Relaxed structures from a DFT study of the Al vacancy at the threading screw (c-type) dislocation in AlN (P63mc)

They can include metastable forms and reference structures, such as a clean host or a free molecule. Learned potentials proposed many of the starting structures, and made any amorphous part.

The defect in the dipole's cell (Al335N336, charge -2, net moment 1 μB), relaxed in r2SCAN:
671
Lattice="17.0646 -18.8737 2.4891 20.2065 18.8737 -2.4891 0 0 9.9566" pbc="T T T"
N 17.386 11.664 -1.356
N 26.644 11.684 -1.408
N 15.871 14.305 -1.37
N 20.463 11.689 -1.215
N 23.554 11.693 -1.234
Al 14.234 9.896 -1.054
N 18.925 14.399 -1.123
N 22.009 14.403 -1.05
Al 26.669 9.88 -0.864
Al 15.805 12.54 -0.859
Al 15.803 7.226 -0.842
Al 17.354 9.887 -0.785
N 20.465 17.109 -0.798
Al 18.903 7.192 -0.661
Al 25.119 7.185 -0.745
Al 20.453 9.89 -0.663
Al 23.56 9.887 -0.691
Al 25.115 12.579 -0.669
Al 17.352 4.506 -0.57
Al 22.011 7.188 -0.629
Al 18.899 12.59 -0.64
Al 22.003 12.587 -0.577
Al 20.461 4.495 -0.48
Al 23.581 4.485 -0.534
Al 17.349 15.274 -0.55
Al 20.444 15.281 -0.392
N 34.361 1.849 -0.175
N 4.904 4.509 -0.1
Al 1.783 0.886 0.107
Al 4.884 0.886 0.1
N 7.973 4.616 0.095
Al 14.128 -0.923 0.197
Al 26.652 -0.938 0.17
Al 35.934 0.896 0.172
N 31.148 1.896 0.18
N 9.328 2.075 0.173
Al 7.931 0.932 0.257
N 32.832 4.522 0.293
Al 32.756 0.972 0.369
N 9.594 7.207 0.386
Al 15.778 -3.58 0.493
Al 6.444 3.6 0.485
N 11.155 9.89 0.508
N 11.071 -4.5 0.61
Al 29.831 -1.443 0.649
N 11.154 4.503 0.58
Al 11.06 1.504 0.67
N 29.712 4.52 0.739
N 12.708 7.204 0.74
Al 26.629 -6.309 0.84
Al 28.143 -3.718 0.816
Al 12.672 -3.527 0.828
Al 7.976 6.355 0.799
N 14.26 9.898 0.847
Al 9.443 3.775 0.879
N 28.186 7.198 0.9
N 12.871 1.962 1.034
Al 31.3 3.552 1.02
N 26.633 9.88 1.037
N 15.805 12.604 1.033
N 7.98 -4.485 1.067
N 31.615 -1.977 1.071
N 26.624 4.481 1.121
N 14.281 4.554 1.084
N 15.818 7.211 1.059
N 17.363 9.902 1.114
Al 11.135 -6.285 1.192
Al 29.756 -6.281 1.209
N 9.561 -1.738 1.233
Al 11.117 6.31 1.152
N 18.903 7.184 1.24
N 25.086 7.185 1.153
N 20.453 9.895 1.237
N 23.544 9.895 1.21
N 25.091 12.597 1.233
Al 9.574 -8.992 1.338
N 28.214 1.712 1.25
N 17.348 4.474 1.33
Al 29.773 6.288 1.324
N 21.997 7.184 1.273
Al 12.675 9.007 1.289
N 18.907 12.607 1.258
N 21.998 12.603 1.324
N 17.35 15.298 1.331
N 4.902 -4.475 1.353
N 20.446 4.473 1.422
N 23.546 4.474 1.369
Al 14.221 11.703 1.432
Al 9.565 -3.62 1.524
N 6.427 -1.773 1.538
N 25.083 1.772 1.537
Al 12.704 3.686 1.549
Al 28.219 8.981 1.485
N 20.444 15.304 1.507
Al 8.016 -6.301 1.563
Al 31.362 -3.688 1.572
N 34.453 -1.753 1.622
N 15.773 1.749 1.569
Al 28.211 3.584 1.571
Al 14.237 6.35 1.558
Al 26.664 6.285 1.645
Al 15.787 9.015 1.598
N 3.351 -1.768 1.677
N 18.886 1.768 1.655
N 21.994 1.769 1.657
Al 25.104 8.979 1.722
Al 17.331 11.706 1.724
Al 26.649 11.652 1.675
Al 15.741 14.423 1.69
Al 17.336 6.301 1.798
Al 18.891 8.996 1.785
Al 21.999 8.99 1.829
Al 23.548 11.685 1.844
Al 6.463 -3.609 1.925
Al 15.775 3.61 1.903
Al 25.117 3.596 1.947
Al 20.447 6.293 1.901
Al 23.557 6.288 1.854
Al 20.437 11.693 1.863
N 26.593 -0.959 2.043
N 17.31 -0.93 1.982
N 20.433 -0.925 1.961
N 23.54 -0.933 1.973
N 1.786 0.928 2.01
N 4.892 0.933 2.008
Al 18.859 14.395 1.973
Al 21.986 14.384 2.029
Al 3.349 -3.599 2.081
N 14.102 -0.975 2.117
N 7.939 0.945 2.123
N 35.932 0.938 2.068
Al 18.89 3.601 2.061
Al 22.004 3.597 2.072
N 18.878 -3.612 2.249
N 21.994 -3.614 2.25
Al 7.872 -0.881 2.236
Al 10.662 -0.71 2.212
Al 29.438 0.765 2.2
Al 14.143 0.948 2.179
Al 26.58 0.872 2.187
Al 32.822 -0.967 2.258
Al 4.883 -0.909 2.347
Al 17.325 0.911 2.324
Al 20.444 0.909 2.349
Al 23.552 0.905 2.323
N 32.743 0.968 2.266
Al 20.412 17.074 2.29
N 18.855 -14.377 2.355
N 20.432 -6.296 2.428
N 15.759 -3.618 2.389
N 25.109 -3.624 2.374
N 29.661 -0.989 2.432
Al 1.789 -0.91 2.389
Al 35.96 -0.913 2.386
N 10.968 1.007 2.434
N 6.466 3.625 2.392
N 15.73 -14.375 2.47
N 17.307 -11.692 2.537
N 20.418 -11.68 2.493
N 18.871 -8.992 2.525
N 21.979 -8.977 2.544
N 17.322 -6.3 2.494
N 23.548 -6.302 2.507
N 23.517 -11.644 2.6
N 15.767 -9.001 2.65
N 14.2 -11.673 2.731
N 25.1 -8.992 2.711
N 14.212 -6.338 2.702
N 26.653 -6.323 2.739
N 12.642 -3.68 2.734
N 28.201 -3.713 2.666
Al 15.751 -1.767 2.724
Al 18.883 -1.78 2.651
Al 21.997 -1.781 2.652
Al 25.089 -1.781 2.747
Al 3.333 1.78 2.691
N 9.548 3.701 2.74
N 8.022 6.33 2.7
Al 6.421 1.789 2.783
Al 17.301 -15.3 2.909
Al 20.408 -15.296 2.871
N 12.645 -8.989 2.91
Al 20.442 -4.476 2.897
Al 34.358 1.723 2.888
N 31.293 3.641 2.92
N 11.078 -11.673 3.035
Al 17.337 -4.478 2.964
Al 23.551 -4.477 2.965
Al 28.123 -1.85 2.959
Al 4.896 4.487 2.976
Al 14.203 -15.304 3.123
Al 18.868 -12.602 3.051
Al 21.965 -12.584 3.083
Al 20.428 -9.887 3.109
Al 18.887 -7.185 3.069
Al 21.986 -7.172 3.082
N 11.087 -6.3 3.094
N 29.78 -6.29 3.105
Al 9.485 1.857 3.05
N 11.158 6.282 3.054
Al 15.766 -12.607 3.17
Al 17.332 -9.905 3.159
Al 23.518 -9.863 3.21
N 9.536 -8.987 3.238
Al 15.795 -7.206 3.204
Al 25.084 -7.185 3.245
Al 14.248 -4.537 3.181
Al 26.639 -4.5 3.218
Al 7.97 4.529 3.226
N 29.738 6.292 3.222
N 12.713 8.976 3.19
Al 12.728 -1.956 3.315
Al 32.888 4.513 3.331
N 14.267 11.681 3.327
Al 12.668 -12.586 3.431
Al 14.231 -9.894 3.352
N 9.425 -3.723 3.394
N 31.28 -3.534 3.444
N 12.671 3.53 3.448
N 28.082 3.701 3.449
N 28.193 8.988 3.385
Al 26.636 -9.868 3.45
Al 12.682 -7.202 3.493
Al 28.193 -7.177 3.536
N 7.958 -6.328 3.465
Al 31.434 1.891 3.524
N 14.251 6.276 3.453
N 26.613 6.321 3.547
Al 9.566 7.203 3.458
N 15.81 8.981 3.495
N 25.082 8.993 3.623
Al 11.13 9.904 3.591
N 17.356 11.697 3.618
N 26.635 11.671 3.577
N 15.796 14.437 3.566
Al 11.123 -9.897 3.651
Al 11.103 -4.513 3.677
Al 29.7 -4.489 3.684
Al 11.073 4.505 3.677
N 17.35 6.271 3.697
N 18.903 8.982 3.685
N 21.996 8.986 3.73
N 23.546 11.7 3.745
N 6.427 -3.575 3.836
N 10.963 -1.371 3.804
N 15.789 3.565 3.794
Al 29.752 4.479 3.787
N 20.445 6.276 3.801
N 23.536 6.279 3.757
Al 12.665 7.202 3.829
N 20.451 11.695 3.765
Al 9.567 -7.209 3.853
N 29.645 1.329 3.879
N 25.073 3.576 3.856
Al 14.23 9.904 3.925
N 18.891 14.401 3.875
N 22.001 14.41 3.93
N 3.336 -3.571 3.981
N 26.552 0.858 4.046
N 18.888 3.574 3.959
N 21.984 3.574 3.972
Al 28.219 7.191 3.97
N 7.899 -0.867 4.082
N 14.133 0.869 4.094
Al 14.202 4.496 4.138
Al 15.779 7.202 4.135
Al 26.661 9.873 4.119
Al 15.776 12.634 4.082
Al 7.964 -4.594 4.183
Al 9.284 -2.053 4.215
Al 30.971 -1.723 4.209
N 4.874 -0.875 4.246
N 32.735 -0.942 4.161
N 17.314 0.878 4.218
N 20.43 0.881 4.248
N 23.52 0.877 4.223
Al 27.969 2.007 4.238
Al 26.624 4.566 4.236
Al 25.096 7.209 4.235
Al 17.334 9.904 4.184
N 20.469 17.124 4.186
N 1.784 -0.878 4.285
N 35.949 -0.872 4.256
Al 12.477 1.775 4.253
Al 18.886 7.196 4.314
Al 20.442 9.895 4.314
Al 23.55 9.897 4.288
Al 18.881 12.599 4.339
Al 25.111 12.583 4.309
Al 4.891 -4.501 4.432
Al 17.319 4.498 4.405
Al 23.548 4.497 4.448
Al 21.997 7.194 4.35
Al 21.994 12.594 4.401
Al 17.304 15.361 4.433
Al 20.439 4.498 4.497
N 15.813 -1.824 4.62
N 18.899 -1.811 4.551
N 22.006 -1.81 4.554
N 25.118 -1.807 4.647
N 3.359 1.808 4.592
Al 15.717 1.806 4.59
Al 20.427 15.293 4.575
Al 6.422 -1.807 4.675
Al 34.331 -1.819 4.69
N 6.502 1.81 4.684
Al 18.873 1.808 4.725
Al 21.991 1.805 4.738
Al 25.088 1.795 4.659
N 17.302 -15.265 4.811
N 20.418 -15.261 4.772
N 20.45 -4.498 4.799
N 28.196 -1.917 4.768
Al 3.329 -1.805 4.763
N 34.345 1.724 4.803
N 17.339 -4.508 4.864
N 23.574 -4.5 4.867
N 9.681 1.86 4.907
N 4.925 4.499 4.879
N 14.186 -15.286 5.026
N 18.872 -12.582 4.952
N 21.983 -12.568 4.986
N 20.436 -9.884 5.011
N 18.889 -7.197 4.971
N 22.002 -7.185 4.984
Al 20.456 -0.884 5.039
N 15.754 -12.59 5.073
N 17.328 -9.904 5.061
N 23.546 -9.871 5.111
N 15.792 -7.231 5.104
N 25.119 -7.199 5.144
N 14.272 -4.615 5.078
N 26.698 -4.521 5.112
N 12.919 -2.075 5.147
Al 17.359 -0.882 5.054
Al 23.567 -0.882 5.064
Al 26.749 -0.927 5.13
Al 1.789 0.879 5.088
Al 4.915 0.882 5.09
N 8.048 4.519 5.117
Al 17.283 -17.102 5.213
Al 14.315 -0.929 5.223
Al 35.947 0.846 5.154
Al 8.113 0.927 5.187
N 32.881 4.567 5.223
N 12.648 -12.553 5.324
N 14.21 -9.885 5.252
N 26.671 -9.886 5.35
Al 18.902 -3.578 5.328
Al 22.012 -3.576 5.328
Al 18.858 -14.402 5.433
N 12.652 -7.207 5.396
N 28.242 -7.205 5.435
N 31.554 1.923 5.385
N 9.608 7.2 5.356
Al 20.445 -6.275 5.507
Al 15.802 -3.597 5.455
Al 25.129 -3.571 5.455
Al 32.908 0.612 5.507
Al 6.467 3.583 5.48
N 11.162 9.893 5.491
Al 15.755 -14.417 5.557
Al 17.323 -11.708 5.616
Al 20.42 -11.689 5.57
N 11.092 -9.892 5.552
Al 18.884 -8.99 5.602
Al 21.981 -8.971 5.625
Al 17.347 -6.289 5.568
Al 23.554 -6.27 5.588
N 11.092 -4.502 5.576
N 29.797 -4.511 5.569
N 11.174 4.503 5.571
Al 23.512 -11.663 5.687
Al 15.796 -9.009 5.73
Al 11.19 -1.498 5.652
N 29.736 4.482 5.686
N 12.705 7.194 5.727
Al 14.23 -11.688 5.805
Al 25.089 -8.974 5.791
N 9.54 -7.2 5.754
Al 14.273 -6.351 5.795
Al 26.66 -6.272 5.813
Al 28.236 -3.481 5.779
Al 29.773 1.351 5.809
Al 9.573 3.535 5.8
Al 8.016 6.302 5.771
N 14.266 9.885 5.824
Al 12.805 -3.77 5.864
N 28.192 7.201 5.87
Al 12.68 -9.001 5.988
N 9.378 -1.957 6.027
Al 31.421 3.676 6.011
N 14.269 4.488 6.021
N 15.812 7.19 6.031
N 26.647 9.898 6.018
N 15.853 12.556 5.987
Al 11.123 -11.692 6.122
N 7.966 -4.55 6.088
N 30.872 -1.671 6.065
N 27.994 1.933 6.059
N 26.62 4.541 6.141
Al 11.115 6.293 6.142
N 25.084 7.207 6.136
N 17.371 9.88 6.085
Al 11.132 -6.303 6.159
Al 29.747 -6.254 6.198
N 12.686 1.744 6.19
N 18.906 7.179 6.216
N 20.456 9.895 6.216
N 23.547 9.904 6.189
N 18.916 12.606 6.243
N 25.105 12.607 6.209
Al 9.575 -8.997 6.315
N 4.897 -4.467 6.332
N 17.348 4.477 6.308
N 23.547 4.474 6.348
Al 29.78 6.278 6.28
N 21.999 7.185 6.252
Al 12.679 9 6.267
N 22.007 12.606 6.302
N 20.45 4.472 6.4
Al 14.248 11.687 6.394
N 17.377 15.348 6.365
Al 9.543 -3.678 6.546
Al 31.271 -3.456 6.458
N 34.495 -1.762 6.511
N 15.821 1.776 6.495
Al 12.681 3.626 6.48
Al 14.232 6.308 6.512
Al 28.229 8.987 6.461
N 20.471 15.313 6.478
Al 8.009 -6.342 6.566
N 6.475 -1.744 6.571
N 25.111 1.748 6.559
N 18.902 1.77 6.627
N 22.007 1.766 6.64
Al 28.202 3.647 6.613
Al 26.663 6.325 6.644
Al 15.789 8.997 6.569
N 3.364 -1.76 6.663
Al 25.11 8.998 6.704
Al 17.358 11.668 6.699
Al 26.674 11.683 6.653
Al 15.855 14.303 6.682
Al 17.338 6.299 6.775
Al 23.561 6.291 6.833
Al 18.899 8.986 6.762
Al 22.004 8.991 6.807
Al 20.45 11.692 6.84
Al 23.56 11.692 6.821
Al 6.468 -3.603 6.905
N 20.462 -0.926 6.941
Al 15.782 3.613 6.88
Al 25.124 3.592 6.923
Al 20.451 6.291 6.879
Al 18.898 14.399 6.936
N 17.356 -0.931 6.96
N 23.589 -0.933 6.961
N 1.794 0.933 6.988
N 4.929 0.936 6.986
Al 18.896 3.602 7.035
Al 22.006 14.386 7.003
N 17.291 -17.073 7.114
Al 3.348 -3.593 7.062
N 26.81 -0.961 7.053
N 14.313 -0.94 7.087
N 35.918 0.939 7.058
N 8.141 0.979 7.108
Al 22.01 3.595 7.054
N 18.895 -3.613 7.229
N 22.013 -3.614 7.228
Al 8.105 -0.943 7.175
Al 11.571 0.731 7.172
Al 14.368 0.888 7.194
Al 26.745 0.919 7.169
N 18.86 -14.384 7.335
Al 4.919 -0.906 7.328
Al 35.907 -0.926 7.337
Al 17.363 0.912 7.299
Al 20.462 0.908 7.328
Al 23.579 0.904 7.311
Al 20.471 17.08 7.256
N 20.442 -6.299 7.408
N 15.783 -3.622 7.362
N 25.146 -3.613 7.353
N 11.29 -0.987 7.403
Al 1.796 -0.905 7.365
Al 30.965 -0.417 7.403
N 32.673 0.834 7.442
N 6.485 3.621 7.376
N 15.73 -14.401 7.456
N 17.309 -11.699 7.518
N 20.427 -11.686 7.473
N 18.876 -8.996 7.504
N 21.99 -8.985 7.525
N 17.332 -6.304 7.47
N 23.562 -6.296 7.488
N 23.542 -11.672 7.584
N 15.773 -8.998 7.63
Al 18.912 -1.781 7.634
Al 22.03 -1.781 7.63
N 14.212 -11.662 7.703
N 25.111 -8.989 7.689
N 14.229 -6.326 7.696
N 26.685 -6.305 7.707
N 12.7 -3.694 7.723
N 28.304 -3.612 7.698
Al 15.825 -1.785 7.745
Al 25.195 -1.762 7.684
N 29.831 1.085 7.663
Al 3.35 1.781 7.664
Al 6.489 1.771 7.718
N 9.602 3.683 7.706
N 8.034 6.34 7.663
Al 20.419 -15.299 7.849
Al 17.305 -15.315 7.892
N 12.649 -8.985 7.888
Al 17.352 -4.485 7.939
Al 20.458 -4.477 7.875
Al 23.577 -4.466 7.942
Al 34.32 1.693 7.892
N 31.316 3.757 7.882
Al 18.873 -12.607 8.03
N 11.092 -11.672 8.022
Al 18.895 -7.188 8.048
Al 12.761 -1.847 8.023
Al 4.905 4.479 7.956
N 11.161 6.302 8.044
Al 14.189 -15.362 8.074
Al 15.765 -12.62 8.147
Al 21.977 -12.593 8.065
Al 17.335 -9.908 8.139
Al 20.434 -9.891 8.088
Al 21.998 -7.174 8.06
N 11.093 -6.277 8.06
N 29.802 -6.286 8.102
Al 26.698 -4.471 8.149
Al 23.534 -9.875 8.187
N 9.543 -8.972 8.216
Al 15.805 -7.205 8.19
Al 25.106 -7.174 8.214
Al 14.277 -4.522 8.208
Al 28.444 -1.826 8.177
Al 7.996 4.542 8.154
N 29.734 6.301 8.182
N 12.715 8.986 8.166
Al 14.238 -9.887 8.331
N 31.502 -3.672 8.345
Al 9.511 1.961 8.295
Al 31.29 1.965 8.294
N 14.281 11.667 8.296
Al 12.698 -12.567 8.413
Al 26.643 -9.874 8.426
N 9.577 -3.523 8.445
N 12.822 3.726 8.351
Al 32.913 4.52 8.351
N 14.291 6.33 8.413
Al 9.567 7.207 8.44
N 28.195 8.986 8.361
Al 12.686 -7.195 8.467
Al 28.209 -7.169 8.517
N 8 -6.272 8.461
N 28.226 3.542 8.512
N 26.649 6.277 8.54
N 15.825 8.992 8.471
Al 11.126 -9.891 8.631
Al 29.837 -4.472 8.634
Al 11.143 4.517 8.636
N 25.096 8.981 8.603
Al 11.129 9.901 8.566
Al 11.176 -4.495 8.673
N 17.365 6.277 8.678
N 23.551 6.269 8.733
N 18.918 8.972 8.664
N 22.006 8.98 8.708
Al 9.585 -7.192 8.843
N 6.46 -3.561 8.796
N 30.147 -1.263 8.791
N 11.279 1.381 8.773
N 15.821 3.578 8.79
N 25.107 3.561 8.815
Al 29.798 4.521 8.8
N 20.459 6.271 8.779
Al 12.681 7.214 8.796
N 18.912 3.573 8.936
N 3.36 -3.569 8.961
N 14.344 0.872 9.042
N 22.008 3.57 8.953
Al 28.228 7.192 8.957
Al 8.045 -4.489 9.141
N 8.114 -0.864 9.091
N 26.763 0.862 9.083
Al 14.282 4.599 9.136
Al 31.756 -2.025 9.196
N 4.936 -0.873 9.221
N 17.372 0.878 9.199
N 20.464 0.88 9.227
N 23.583 0.875 9.204
Al 28.486 1.707 9.189
Al 12.959 2.058 9.178
Al 26.696 4.474 9.193
Al 9.764 -1.772 9.259
N 1.828 -0.87 9.264
N 36.029 -0.841 9.252
N 33.003 -0.662 9.328
Al 4.924 -4.491 9.406
N 18.878 -1.808 9.534
N 21.999 -1.811 9.529
Al 6.529 -1.801 9.59
N 15.739 -1.808 9.647
N 25.107 -1.825 9.58
N 3.341 1.814 9.564
N 6.431 1.827 9.614
Al 15.822 1.811 9.629
Al 25.196 1.79 9.592
N 20.425 -15.26 9.748
Al 3.376 -1.802 9.732
Al 34.473 -1.732 9.673
Al 18.914 1.808 9.711
Al 22.034 1.8 9.712
N 17.303 -15.269 9.79
N 17.316 -4.499 9.842
N 20.44 -4.497 9.776
N 23.561 -4.502 9.843
N 18.871 -12.582 9.93
N 18.878 -7.193 9.95
N 12.559 -1.857 9.88
N 14.163 -15.308 9.975
N 15.751 -12.595 10.047
N 21.986 -12.574 9.965
N 17.32 -9.897 10.04
N 20.433 -9.885 9.989
N 21.994 -7.186 9.96
N 26.648 -4.581 10.045
N 28.108 -2.01 10.036
Al 17.326 -0.88 10.043
Al 20.449 -0.885 10.016
Al 23.565 -0.889 10.024
N 23.542 -9.875 10.085
N 15.769 -7.2 10.088
N 25.105 -7.212 10.114
N 14.195 -4.516 10.099
Al 17.276 -17.107 10.192
N 14.209 -9.878 10.231
N 12.664 -12.549 10.313
N 26.669 -9.883 10.328
Al 18.889 -3.577 10.305
Al 22.002 -3.577 10.305
Al 18.859 -14.404 10.41
N 12.64 -7.196 10.365
N 28.236 -7.2 10.419
Al 25.113 -3.583 10.425
Al 15.74 -14.431 10.518
Al 20.421 -11.691 10.548
N 11.093 -9.884 10.529
Al 20.438 -6.274 10.484
N 29.842 -4.508 10.53
Al 17.319 -11.708 10.592
Al 18.879 -8.988 10.58
Al 21.978 -8.972 10.6
Al 17.337 -6.28 10.551
Al 23.544 -6.275 10.561
Al 23.515 -11.666 10.656
Al 15.788 -8.991 10.708
N 9.544 -7.191 10.74
Al 14.238 -11.68 10.789
Al 25.081 -8.982 10.766
Al 14.233 -6.296 10.766
Al 12.679 -8.989 10.965
Al 11.125 -11.685 11.09
N 17.291 -17.056 12.094
